Relaxed structures from a DFT study of a Si vacancy near the interface of SiO2 on the polar faces of 4H-SiC

They can include metastable forms and reference structures, such as a clean host or a free molecule. Learned potentials proposed many of the starting structures, and made any amorphous part.

A periodic cell (C91H8O63Si119, net moment 2 μB), relaxed in HSE06:
281
Lattice="11.0972 0 0 -0.4268 11.089 0 -0.8096 0.6209 25.9901" pbc="T T T"
C 4.037 4.621 0.533
C 4.913 1.618 0.674
C 6.135 6.846 0.732
C 3.147 7.608 0.657
C 8.252 9.013 0.726
C 10.828 0.097 0.795
C 7.942 1.03 0.761
C 1.859 2.37 0.799
C 9.991 3.037 0.827
C 7.01 3.874 0.813
C 0.946 5.283 0.761
C 9.162 6.049 0.84
C 0.16 8.263 0.845
C 5.285 9.8 0.803
C 2.294 10.542 0.789
Si 2.726 5.837 1.204
Si 3.604 2.883 1.258
Si 5.715 5.115 1.325
Si 7.014 10.307 1.298
Si 1.436 0.646 1.408
Si 6.576 2.159 1.38
Si 0.577 3.568 1.434
Si 8.714 4.303 1.429
Si 7.833 7.303 1.378
Si 4.857 8.071 1.359
Si 1.872 8.797 1.376
Si 9.96 9.481 1.403
Si 4.012 11.025 1.382
Si 9.61 1.349 1.53
Si -0.252 6.558 1.484
C 3.595 2.885 3.182
C 5.705 5.098 3.225
C 2.719 5.83 3.154
C 4.861 8.056 3.242
C 7.014 10.287 3.214
C 1.446 0.653 3.283
C 6.572 2.131 3.264
C 0.581 3.602 3.316
C 8.704 4.337 3.301
C -0.256 6.539 3.34
C 7.857 7.296 3.26
C 1.881 8.78 3.263
C 9.98 9.502 3.28
C 4.011 11.015 3.257
C 9.579 1.372 3.362
Si 2.314 4.113 3.845
Si 4.418 6.328 3.841
Si 6.149 0.403 3.872
Si 3.165 1.163 3.869
Si 0.189 1.879 3.947
Si 8.275 2.619 3.926
Si 5.285 3.371 3.859
Si 7.418 5.575 3.897
Si 1.457 7.049 3.894
Si 9.558 7.787 3.914
Si 6.58 8.543 3.868
Si 3.586 9.286 3.884
Si 0.599 10.01 3.898
Si 8.706 10.731 3.915
Si 10.386 4.82 3.975
C 2.314 4.116 5.748
C 4.411 6.337 5.735
C 6.147 0.377 5.753
C 3.171 1.16 5.767
C 0.184 1.883 5.814
C 8.267 2.592 5.805
C 5.293 3.367 5.752
C 7.416 5.581 5.79
C 1.433 7.049 5.799
C 9.567 7.8 5.785
C 6.594 8.528 5.779
C 3.59 9.279 5.774
C 0.611 10.018 5.786
C 8.71 10.732 5.786
C 10.348 4.817 5.891
Si 1.472 0.658 6.41
Si 9.564 1.368 6.388
Si 6.555 2.095 6.366
Si 3.594 2.883 6.388
Si 0.612 3.618 6.403
Si 5.689 5.114 6.355
Si 2.724 5.835 6.399
Si -0.296 6.56 6.443
Si 7.889 7.291 6.418
Si 4.877 8.048 6.382
Si 1.888 8.78 6.404
Si 10.003 9.522 6.405
Si 7.006 10.253 6.402
Si 4.019 11.004 6.393
Si 8.591 4.288 6.569
C 9.584 1.345 8.249
C 6.571 2.087 8.234
C 5.679 5.135 8.224
C 1.49 0.671 8.294
C 3.621 2.884 8.279
C 0.675 3.624 8.264
C 2.701 5.852 8.289
C -0.398 6.606 8.341
C 8.036 7.266 8.323
C 4.925 8.048 8.27
C 1.915 8.792 8.286
C 10.029 9.545 8.28
C 7.02 10.266 8.284
C 4.035 11.01 8.284
Si 6.973 3.857 8.661
Si 10.107 3.031 8.825
Si 7.88 0.906 8.899
Si 4.882 1.646 8.928
Si 1.93 2.399 8.927
Si 4.003 4.617 8.91
Si 0.978 5.36 8.929
Si 6.23 6.815 8.89
Si 3.202 7.561 8.916
Si 0.198 8.319 8.912
Si 8.327 9.058 8.907
Si 5.318 9.779 8.916
Si 2.339 10.521 8.915
Si -0.645 11.258 8.906
C 9.278 6.573 8.966
C 9.196 6.201 10.439
C 7.037 3.877 10.542
C 10.081 3.096 10.674
C 7.897 0.934 10.797
C 4.899 1.668 10.844
C 1.929 2.42 10.823
C 4.053 4.619 10.804
C 1.061 5.352 10.819
C 6.184 6.848 10.769
C 3.207 7.578 10.815
C 0.216 8.326 10.787
C 8.315 9.076 10.787
C 5.324 9.796 10.815
C 2.346 10.54 10.799
C -0.648 11.289 10.789
Si 8.776 4.409 10.939
Si 5.804 5.102 11.32
Si 7.905 7.325 11.336
Si 1.49 0.689 11.401
Si 9.604 1.438 11.426
Si 6.636 2.195 11.375
Si 0.623 3.629 11.44
Si 2.78 5.853 11.439
Si -0.243 6.591 11.35
Si 4.917 8.073 11.447
Si 1.918 8.817 11.412
Si 10.031 9.565 11.389
Si 7.034 10.3 11.422
Si 3.621 2.914 11.486
Si 4.042 11.016 11.468
C 8.77 4.419 12.685
C 5.843 5.094 13.204
C -0.275 6.56 13.248
C 7.926 7.295 13.23
C 1.493 0.697 13.256
C 6.647 2.215 13.307
C 2.801 5.874 13.339
C 1.898 8.816 13.283
C 10.033 9.586 13.252
C 7.037 10.306 13.306
C 9.597 1.482 13.392
C 3.603 2.939 13.444
C 0.578 3.644 13.384
C 4.939 8.072 13.383
C 4.04 11.003 13.389
Si 7.659 5.466 13.708
Si 8.379 2.932 13.759
Si 10.208 4.823 13.768
Si 9.613 7.838 13.812
Si 6.194 0.467 13.927
Si 5.377 3.437 13.915
Si 4.581 6.31 13.88
Si 1.435 7.088 13.864
Si 6.684 8.548 13.924
Si 0.636 10.065 13.872
Si 8.742 10.803 13.908
Si 3.178 1.167 13.951
Si 0.237 1.894 13.974
Si 2.262 4.213 14.021
Si 3.577 9.234 14.019
C 8.729 4.427 15.022
H 1.25 7.14 15.31
O 9.557 7.956 15.442
O 6.093 0.517 15.543
O 5.555 3.643 15.544
O 4.833 6.166 15.504
O 0.685 10.228 15.516
O 8.749 10.532 15.537
O 2.96 1.049 15.58
O 0.43 1.669 15.635
O 1.998 4.494 15.636
O 7.017 8.571 15.552
O 3.346 8.96 15.636
H 8.703 4.441 16.107
Si 8.509 9.017 16.094
Si 1.536 0.56 16.204
Si 5.213 4.921 16.477
O 2.464 6.762 17.047
Si 6.228 0.78 17.116
H 10.391 1.759 17.08
Si 2.42 5.147 17.066
Si 3.082 8.262 17.092
O 7.459 1.796 17.326
O 3.901 4.577 17.354
O 6.289 5.285 17.618
O 4.893 1.482 17.723
O 8.775 8.954 17.66
O 4.532 8.206 17.788
O 6.065 10.421 17.806
O 1.226 11.501 17.805
O 10.023 1.553 17.948
O 2.074 9.101 18.041
O 1.537 4.617 18.312
Si 8.616 2.17 18.387
O 8.729 3.792 18.498
Si 5.589 9.094 18.608
O 8.963 6.492 18.692
Si 8.403 8.001 18.905
Si 1.485 10.328 18.922
O 6.793 8.092 18.998
Si 4.558 2.238 19.121
Si 5.885 5.056 19.211
O 2.999 2.631 19.263
O 5.489 3.506 19.387
Si 8.701 5.088 19.471
Si 1.895 3.737 19.64
H 4.833 5.957 19.669
O 0.088 10.031 19.668
O 8.181 1.478 19.784
O 4.903 9.593 19.967
O 7.221 5.252 20.103
O 2.536 10.666 20.128
O 0.534 3.036 20.167
O 9.055 8.61 20.235
O 4.968 1.189 20.268
O 9.779 4.86 20.645
Si 4.078 10.787 20.648
Si -1.002 9.694 20.813
O 2.439 4.677 20.873
Si 8.679 1.172 21.284
Si -0.509 3.607 21.281
O 9.247 10.979 21.309
O 9.56 2.461 21.733
O 1.044 6.698 21.778
O -0.259 9.001 22.076
O 7.356 0.949 22.215
Si 1.656 5.25 22.18
O 4.526 10.699 22.203
O 0.419 4.215 22.481
Si 0.178 7.627 22.78
Si 5.625 11.534 23.069
O 9.962 6.778 23.245
O 2.529 5.494 23.52
O 5.214 1.563 23.854
O 1.125 7.913 24.067
O 8.82 4.449 24.15
O 4.092 3.687 24.259
O 5.061 5.978 24.347
O 3.913 8.167 24.306
O 6.653 8.235 24.32
O 6.158 10.643 24.294
O 2.614 1.564 24.401
O 9.736 2.019 24.355
O 2.364 10.103 24.37
O 8.696 10.361 24.376
O -0.019 11.239 24.369
Si 9.576 5.866 24.516
Si 3.661 5.163 24.635
Si 4.066 2.189 24.777
Si 2.419 8.549 24.798
Si 5.297 7.5 24.857
Si 7.295 9.662 24.861
Si 1.48 11.307 24.938
Si 9.613 11.616 24.924
Si 8.78 3.11 25.091
O -0.117 5.657 25.34
O 7.43 2.13 25.377
O 8.536 6.748 25.398
H 0.954 3.011 25.697
H 6.235 4.486 25.709
H -0.669 8.823 25.742
H 4.449 10.43 25.7

A periodic cell (C91H8O63Si119, charge -1, net moment 3 μB), relaxed in HSE06:
281
Lattice="11.0972 0 0 -0.4268 11.089 0 -0.8096 0.6209 25.9901" pbc="T T T"
C 4.055 4.627 0.516
C 3.162 7.617 0.64
C 7.96 1.041 0.744
C 4.931 1.626 0.659
C 0.965 5.293 0.737
C 6.15 6.856 0.715
C 8.268 9.025 0.713
C 10.847 0.106 0.781
C 1.883 2.374 0.775
C 10.011 3.045 0.804
C 7.028 3.884 0.791
C 9.18 6.061 0.816
C 0.177 8.282 0.817
C 5.301 9.81 0.792
C 2.314 10.554 0.774
Si 2.746 5.844 1.19
Si 3.623 2.89 1.25
Si 5.732 5.122 1.312
Si 4.871 8.079 1.349
Si 7.03 10.32 1.289
Si 1.455 0.655 1.4
Si 6.594 2.169 1.367
Si 0.603 3.572 1.405
Si 8.733 4.314 1.408
Si 7.85 7.314 1.365
Si 1.889 8.811 1.361
Si 9.977 9.492 1.395
Si 4.031 11.035 1.378
Si 9.629 1.358 1.515
Si -0.231 6.577 1.453
C 2.746 5.835 3.133
C 6.589 2.143 3.245
C 3.617 2.89 3.171
C 5.724 5.105 3.205
C 7.872 7.311 3.241
C 4.872 8.065 3.225
C 1.9 8.797 3.241
C 7.03 10.305 3.199
C 1.464 0.66 3.272
C 9.599 1.379 3.342
C 0.615 3.602 3.275
C 8.732 4.349 3.273
C -0.227 6.563 3.3
C 9.995 9.512 3.27
C 4.031 11.028 3.25
Si 2.337 4.119 3.834
Si 4.443 6.334 3.837
Si 6.588 8.563 3.849
Si 6.168 0.42 3.874
Si 3.182 1.171 3.869
Si 0.206 1.888 3.935
Si 8.294 2.625 3.902
Si 5.306 3.38 3.855
Si 10.44 4.838 3.91
Si 7.435 5.588 3.871
Si 1.491 7.063 3.867
Si 9.577 7.794 3.907
Si 3.602 9.298 3.879
Si 0.614 10.017 3.894
Si 8.722 10.741 3.913
C 5.309 3.373 5.747
C 2.34 4.118 5.738
C 4.449 6.335 5.732
C 6.587 8.555 5.737
C 6.166 0.407 5.758
C 3.181 1.165 5.764
C 0.198 1.889 5.801
C 8.292 2.62 5.769
C 10.438 4.841 5.779
C 7.44 5.587 5.754
C 1.486 7.064 5.751
C 9.58 7.797 5.779
C 3.602 9.295 5.765
C 0.616 10.021 5.781
C 8.72 10.744 5.785
Si 1.478 0.659 6.411
Si 9.573 1.387 6.394
Si 6.583 2.129 6.385
Si 3.61 2.886 6.393
Si 0.635 3.623 6.39
Si 8.727 4.364 6.396
Si 5.728 5.106 6.369
Si 2.756 5.839 6.394
Si -0.239 6.564 6.408
Si 7.874 7.308 6.399
Si 4.884 8.059 6.381
Si 1.9 8.786 6.402
Si 10.005 9.518 6.412
Si 7.012 10.264 6.407
Si 4.034 11.016 6.397
C 8.689 4.176 8.218
C 5.72 5.105 8.243
C -0.085 6.608 8.232
C 7.76 7.421 8.221
C 1.48 0.664 8.295
C 9.582 1.369 8.259
C 6.563 2.113 8.26
C 3.611 2.878 8.286
C 0.649 3.616 8.259
C 2.764 5.829 8.285
C 4.869 8.058 8.27
C 1.901 8.801 8.286
C 10.011 9.53 8.286
C 7.011 10.285 8.291
C 4.03 11.014 8.288
Si 10.049 3.092 8.85
Si 6.978 3.851 8.835
Si 7.871 0.919 8.912
Si 4.876 1.641 8.937
Si 1.909 2.395 8.923
Si 4.035 4.603 8.916
Si 1.041 5.335 8.92
Si 6.166 6.821 8.895
Si 3.175 7.561 8.915
Si 0.181 8.289 8.911
Si 8.302 9.032 8.911
Si 5.308 9.776 8.919
Si 2.331 10.517 8.915
Si -0.663 11.252 8.907
C 10.059 3.09 10.702
C 6.973 3.849 10.677
C 9.165 6.142 10.708
C 7.876 0.93 10.82
C 1.909 2.409 10.828
C 4.037 4.608 10.821
C 1.057 5.339 10.821
C 6.155 6.833 10.785
C 3.188 7.569 10.821
C 0.199 8.31 10.794
C 8.294 9.064 10.798
C 5.307 9.786 10.824
C 2.329 10.527 10.804
C -0.666 11.276 10.797
C 4.878 1.65 10.864
Si 8.739 4.386 11.002
Si 7.887 7.306 11.343
Si 1.471 0.677 11.403
Si 9.588 1.431 11.44
Si 6.605 2.172 11.436
Si 0.603 3.623 11.447
Si 5.771 5.096 11.378
Si 2.762 5.843 11.447
Si -0.263 6.569 11.355
Si 1.895 8.803 11.414
Si 10.012 9.546 11.39
Si 7.02 10.287 11.431
Si 3.601 2.902 11.492
Si 4.898 8.06 11.456
Si 4.022 11 11.474
C 8.743 4.358 12.752
C 1.475 0.681 13.263
C 5.817 5.086 13.259
C -0.279 6.54 13.278
C 7.896 7.282 13.262
C 1.88 8.801 13.291
C 10.015 9.565 13.26
C 7.018 10.288 13.323
C 9.582 1.459 13.417
C 6.621 2.185 13.368
C 0.564 3.629 13.401
C 2.786 5.862 13.354
C 4.917 8.06 13.402
C 4.02 10.985 13.4
C 3.583 2.925 13.457
Si 7.644 5.447 13.746
Si 8.359 2.898 13.825
Si 10.191 4.804 13.8
Si 9.593 7.814 13.823
Si 5.351 3.421 13.947
Si 4.556 6.302 13.909
Si 1.419 7.074 13.882
Si 6.665 8.53 13.944
Si 0.616 10.048 13.876
Si 8.728 10.782 13.917
Si 6.172 0.439 13.953
Si 3.16 1.152 13.954
Si 0.221 1.879 13.981
Si 2.245 4.2 14.029
Si 3.556 9.219 14.025
C 8.719 4.411 15.08
H 1.265 7.144 15.331
O 4.79 6.164 15.543
O 9.537 7.943 15.458
O 0.67 10.214 15.524
O 6.063 0.457 15.574
O 2.949 1.034 15.587
O 0.42 1.658 15.648
O 5.512 3.63 15.582
O 6.99 8.567 15.581
O 3.328 8.948 15.65
O 8.735 10.518 15.551
O 1.997 4.483 15.653
Si 8.489 9.004 16.103
Si 1.525 0.546 16.204
H 8.7 4.443 16.165
Si 5.185 4.916 16.502
Si 6.212 0.759 17.133
H 10.387 1.753 17.066
Si 2.403 5.138 17.081
O 2.442 6.753 17.087
Si 3.072 8.25 17.1
O 7.441 1.783 17.329
O 3.882 4.576 17.399
O 6.268 5.277 17.642
O 4.88 1.472 17.737
O 8.753 8.946 17.674
O 4.524 8.195 17.797
O 1.219 11.494 17.809
O 10.014 1.556 17.936
O 6.055 10.418 17.858
O 2.074 9.095 18.058
O 1.511 4.597 18.321
Si 8.605 2.162 18.378
O 8.711 3.783 18.509
Si 5.571 9.078 18.63
O 8.944 6.484 18.705
Si 8.387 7.994 18.917
Si 1.476 10.323 18.924
O 6.777 8.082 19.03
Si 4.546 2.224 19.133
Si 5.869 5.043 19.232
O 2.986 2.611 19.275
O 5.473 3.492 19.412
Si 8.686 5.078 19.479
Si 1.883 3.72 19.643
H 4.823 5.944 19.705
O 0.073 10.025 19.659
O 8.181 1.464 19.777
O 4.868 9.563 19.987
O 7.21 5.235 20.121
O 2.514 10.664 20.145
O 0.525 3.02 20.179
O 9.046 8.601 20.246
O 4.958 1.171 20.276
O 9.773 4.854 20.646
Si 4.06 10.773 20.661
Si 10.09 9.688 20.81
O 2.434 4.661 20.872
Si 8.676 1.165 21.277
Si -0.517 3.603 21.286
O 9.246 10.976 21.309
O 9.547 2.459 21.732
O 1.053 6.695 21.766
O -0.248 9.003 22.067
O 7.349 0.941 22.201
Si 1.657 5.245 22.176
O 4.518 10.69 22.213
O 0.414 4.216 22.481
Si 0.192 7.629 22.768
Si 5.625 11.532 23.064
O 9.972 6.783 23.225
O 2.534 5.491 23.511
O 5.223 1.57 23.841
O 1.144 7.918 24.048
O 8.836 4.453 24.127
O 4.11 3.694 24.241
O 9.753 2.025 24.34
O 5.069 5.991 24.325
O 3.928 8.18 24.288
O 6.666 8.246 24.304
O 6.167 10.65 24.289
O 2.628 1.573 24.382
O 2.374 10.111 24.352
O 8.707 10.373 24.359
O -0.004 11.247 24.354
Si 9.59 5.87 24.498
Si 3.675 5.169 24.624
Si 4.078 2.198 24.768
Si 5.31 7.511 24.844
Si 2.434 8.559 24.786
Si 7.309 9.672 24.853
Si 1.495 11.318 24.927
Si 9.629 11.623 24.914
Si 8.796 3.116 25.075
O -0.099 5.668 25.313
O 7.445 2.139 25.357
O 8.546 6.753 25.372
H 0.99 3.003 25.672
H 6.25 4.493 25.688
H -0.652 8.858 25.714
H 4.462 10.442 25.69

A periodic cell (C91H8O63Si119, charge -1, net moment 1 μB), relaxed in HSE06:
281
Lattice="11.0972 0 0 -0.4268 11.089 0 -0.8096 0.6209 25.9901" pbc="T T T"
C 4.051 4.602 0.527
C 3.157 7.589 0.647
C 4.927 1.601 0.668
C 0.96 5.265 0.748
C 6.146 6.827 0.724
C 8.261 8.994 0.717
C 10.839 0.078 0.789
C 7.955 1.012 0.752
C 1.874 2.348 0.786
C 10.005 3.018 0.817
C 7.024 3.856 0.806
C 9.174 6.031 0.83
C 0.171 8.249 0.827
C 5.296 9.781 0.792
C 2.307 10.524 0.779
Si 2.74 5.817 1.2
Si 3.616 2.863 1.258
Si 5.729 5.094 1.325
Si 7.024 10.29 1.292
Si 1.449 0.626 1.405
Si 6.591 2.141 1.381
Si 0.595 3.547 1.421
Si 8.728 4.285 1.427
Si 7.845 7.283 1.377
Si 4.865 8.05 1.354
Si 1.882 8.781 1.368
Si 9.971 9.46 1.399
Si 4.025 11.006 1.38
Si 9.621 1.331 1.528
Si -0.237 6.544 1.471
C 2.739 5.805 3.139
C 3.61 2.86 3.175
C 5.721 5.074 3.221
C 4.865 8.033 3.228
C 1.892 8.764 3.247
C 7.024 10.27 3.199
C 1.457 0.628 3.276
C 6.588 2.112 3.261
C 0.603 3.575 3.292
C 8.726 4.318 3.293
C -0.235 6.527 3.316
C 7.866 7.275 3.256
C 9.988 9.478 3.272
C 4.024 10.995 3.251
C 9.588 1.35 3.358
Si 2.33 4.09 3.84
Si 4.434 6.302 3.842
Si 6.161 0.383 3.872
Si 3.175 1.138 3.869
Si 0.201 1.856 3.94
Si 8.29 2.603 3.936
Si 5.298 3.348 3.86
Si 10.424 4.807 3.948
Si 7.436 5.55 3.9
Si 1.482 7.031 3.882
Si 9.573 7.76 3.92
Si 6.581 8.527 3.852
Si 3.592 9.264 3.882
Si 0.606 9.983 3.898
Si 8.715 10.705 3.912
C 5.3 3.338 5.749
C 2.333 4.087 5.739
C 4.436 6.301 5.736
C 6.577 8.515 5.739
C 6.158 0.361 5.752
C 3.175 1.13 5.763
C 0.192 1.854 5.803
C 8.289 2.604 5.817
C 10.418 4.808 5.825
C 7.44 5.545 5.795
C 1.472 7.028 5.759
C 9.575 7.761 5.787
C 3.591 9.256 5.768
C 0.609 9.985 5.784
C 8.711 10.7 5.78
Si 1.472 0.623 6.408
Si 9.569 1.338 6.382
Si 6.568 2.081 6.372
Si 3.599 2.853 6.389
Si 0.63 3.592 6.392
Si 5.713 5.074 6.368
Si 2.74 5.809 6.401
Si 7.871 7.277 6.396
Si 4.873 8.021 6.382
Si 1.888 8.745 6.411
Si 9.999 9.476 6.414
Si 7.005 10.221 6.401
Si 4.023 10.975 6.392
Si 8.725 4.34 6.523
Si -0.248 6.535 6.474
C 9.585 1.276 8.237
C 6.518 2.025 8.237
C 5.701 5.062 8.237
C 7.741 7.399 8.219
C 1.477 0.628 8.29
C 3.598 2.844 8.28
C 0.64 3.582 8.254
C 2.744 5.793 8.294
C -0.179 6.561 8.279
C 4.863 8.016 8.274
C 1.89 8.767 8.297
C 10.012 9.476 8.289
C 7.004 10.232 8.288
C 4.013 10.963 8.282
C 8.667 4.135 8.399
Si 10.067 2.966 8.8
Si 6.896 3.74 8.787
Si 7.861 0.865 8.884
Si 4.841 1.587 8.92
Si 1.899 2.366 8.915
Si 4.01 4.573 8.912
Si 0.988 5.339 8.911
Si 6.157 6.779 8.901
Si 3.161 7.526 8.915
Si 0.166 8.205 8.905
Si 8.308 8.993 8.914
Si 5.298 9.737 8.914
Si 2.318 10.474 8.911
Si -0.656 11.186 8.891
Si 8.729 4.366 10.338
C 6.95 3.82 10.634
C 10.056 3.063 10.661
C 7.875 0.896 10.785
C 4.859 1.626 10.84
C 1.901 2.394 10.818
C 4.029 4.594 10.817
C 1.046 5.327 10.834
C 6.157 6.814 10.796
C 3.184 7.554 10.825
C 0.168 8.255 10.809
C 8.302 8.996 10.808
C 5.304 9.768 10.821
C 2.317 10.503 10.801
C -0.664 11.243 10.777
C 9.091 5.838 11.276
Si 1.468 0.664 11.39
Si 9.593 1.412 11.374
Si 6.591 2.152 11.368
Si 0.59 3.612 11.424
Si 5.769 5.074 11.358
Si 2.757 5.833 11.447
Si 1.881 8.78 11.416
Si 10.013 9.523 11.392
Si 7.019 10.26 11.419
Si 3.593 2.891 11.479
Si -0.253 6.528 11.457
Si 7.857 7.271 11.453
Si 4.893 8.053 11.46
Si 4.013 10.986 11.467
C 8.859 4.846 12.521
C 5.83 5.12 13.234
C 1.477 0.709 13.251
C 9.586 1.528 13.325
C 6.645 2.249 13.275
C 7.872 7.374 13.348
C 1.894 8.839 13.293
C 10.015 9.611 13.263
C 7.018 10.336 13.311
C 3.594 2.948 13.448
C 0.567 3.663 13.38
C 2.8 5.888 13.357
C -0.222 6.619 13.372
C 4.922 8.093 13.411
C 4.034 11.024 13.395
Si 8.389 3.021 13.537
Si 7.639 5.545 13.716
Si 10.235 4.894 13.764
Si 6.194 0.505 13.92
Si 3.163 1.181 13.947
Si 0.221 1.918 13.95
Si 5.372 3.457 13.911
Si 4.569 6.328 13.901
Si 1.471 7.128 13.927
Si 9.602 7.879 13.871
Si 0.622 10.081 13.871
Si 8.723 10.851 13.889
Si 2.252 4.228 14.02
Si 6.649 8.608 13.99
Si 3.567 9.261 14.025
C 8.71 4.384 14.861
H 1.367 7.213 15.376
O 6.086 0.562 15.54
O 5.559 3.647 15.547
O 4.814 6.176 15.531
O 9.528 8.031 15.5
O 0.669 10.239 15.519
O 8.74 10.613 15.53
O 2.938 1.067 15.58
O 0.4 1.678 15.618
O 1.987 4.515 15.644
O 6.975 8.686 15.624
O 3.34 8.986 15.65
H 8.639 4.21 15.929
Si 8.486 9.112 16.122
Si 1.512 0.576 16.193
Si 5.204 4.918 16.479
Si 6.219 0.827 17.111
H 10.374 1.775 17.05
Si 2.422 5.155 17.073
O 2.488 6.768 17.105
Si 3.083 8.281 17.099
O 7.449 1.843 17.334
O 3.897 4.562 17.361
O 6.283 5.288 17.62
O 4.886 1.534 17.72
O 8.768 9.052 17.692
O 1.633 0.43 17.799
O 4.535 8.242 17.79
O 6.05 10.476 17.822
O 10.019 1.591 17.93
O 2.07 9.119 18.049
O 1.531 4.623 18.316
Si 8.618 2.208 18.381
O 8.735 3.833 18.487
Si 5.587 9.134 18.605
O 8.962 6.545 18.686
Si 8.403 8.056 18.906
Si 1.48 10.351 18.918
O 6.792 8.134 18.996
Si 4.554 2.268 19.128
Si 5.883 5.083 19.214
O 2.99 2.639 19.279
O 5.473 3.54 19.421
Si 8.705 5.132 19.456
Si 1.887 3.749 19.644
H 4.838 5.996 19.668
O 0.09 10.05 19.678
O 8.195 1.512 19.781
O 4.899 9.614 19.971
O 7.227 5.285 20.094
O 2.534 10.698 20.122
O 0.524 3.054 20.172
O 4.975 1.208 20.261
O 9.046 8.642 20.252
O 9.783 4.896 20.631
Si 4.076 10.812 20.646
Si -0.999 9.718 20.825
O 2.436 4.688 20.875
Si 8.684 1.2 21.283
Si -0.518 3.64 21.279
O 9.262 11.015 21.314
O 9.546 2.501 21.735
O 1.05 6.714 21.773
O -0.262 9.012 22.083
O 7.357 0.962 22.205
Si 1.659 5.266 22.182
O 4.522 10.721 22.199
O 0.413 4.24 22.479
Si 0.177 7.633 22.781
Si 5.635 11.539 23.067
O 9.964 6.774 23.238
O 2.535 5.501 23.518
O 5.234 1.566 23.86
O 8.838 4.43 24.137
O 1.127 7.91 24.064
O 4.077 3.672 24.242
O 9.749 1.999 24.344
O 5.07 5.96 24.337
O 3.921 8.146 24.296
O 6.657 8.222 24.309
O 6.172 10.629 24.273
O 2.629 1.542 24.389
O 2.377 10.086 24.359
O 8.706 10.345 24.366
O -0.007 11.222 24.36
Si 9.586 5.851 24.508
Si 3.668 5.151 24.634
Si 4.073 2.179 24.778
Si 2.429 8.533 24.796
Si 5.306 7.482 24.853
Si 7.304 9.647 24.855
Si 1.493 11.289 24.933
Si 9.625 11.597 24.921
Si 8.796 3.091 25.085
O -0.104 5.647 25.323
O 7.445 2.112 25.367
O 8.536 6.723 25.386
H 0.977 2.982 25.683
H 6.249 4.466 25.703
H -0.659 8.817 25.724
H 4.457 10.412 25.69
